Relaxed point defects in Cu2PbO2 (C2/c)

Each is one defect in a periodic cell, named by the atoms that it adds and removes. Nearby atoms may have rearranged, and its site needn't be the most stable one. Unless it was free, the lattice is the bulk crystal's, which may come from another functional.

One Cu vacancy (Cu23O24Pb12, net moment 0.8 μB), relaxed in r2SCAN:
59
Lattice="-8.1453 4.1734 -4.3977 4.0434 -8.3467 -4.4503 -8.0868 0 8.9007" pbc="T T T"
Cu -6.146 -4.157 -6.573
Pb -3.057 -3.099 -5.669
O -0.547 -5.689 -5.359
O -4.64 -1.493 -5.317
Cu -2.023 -6.245 -4.415
Cu -6.107 -2.089 -4.393
Cu -4.084 0.002 -4.398
O -7.589 -2.675 -3.477
Pb -5.074 -5.179 -3.306
O -2.633 -2.711 -3.161
O 1.482 -6.854 -3.138
O -6.685 1.492 -3.099
Cu -0.013 -6.271 -2.231
Cu -2.064 -4.201 -2.236
Cu -4.083 -2.107 -2.217
Cu -6.104 -0.001 -2.184
Cu -8.16 2.053 -2.163
O -1.497 -5.697 -1.307
O -5.543 -1.507 -1.273
O -9.625 2.673 -1.246
Pb 1 -3.172 -1.132
Pb -7.124 -3.14 -1.073
Pb -3 1.036 -1.077
O -0.639 -1.737 -1.002
Pb -11.18 1.028 -1.035
O -4.634 -5.698 -0.9
O -8.642 -1.466 -0.911
Cu -2.081 -2.231 -0.041
Cu -8.09 0.039 0.002
Cu -4.098 -4.212 0.05
Cu -10.108 -1.942 0.093
O -3.546 -2.707 0.963
O -7.554 1.524 0.952
Pb -9.189 -5.209 1.13
Pb -1.009 -5.201 1.088
O -11.55 -2.436 1.055
Pb -5.065 -1.034 1.126
Pb -13.188 -1.001 1.184
O -2.564 -6.847 1.298
O -6.645 -2.667 1.326
O -10.692 1.523 1.36
Cu -4.028 -6.226 2.216
Cu -6.085 -4.173 2.236
Cu -8.106 -2.066 2.27
Cu -10.125 0.027 2.289
Cu -12.176 2.097 2.284
O -5.504 -5.666 3.152
O -9.555 -1.462 3.214
O -13.67 2.681 3.191
Pb -7.115 1.005 3.358
O -4.6 -1.499 3.529
Cu -6.082 -2.084 4.445
Cu -8.104 -4.176 4.451
Cu -4.043 0 4.45
Cu -10.166 2.072 4.468
O -7.548 -2.681 5.37
O -11.642 1.516 5.411
Pb -9.132 -1.074 5.721
Cu -6.043 -0.016 6.625
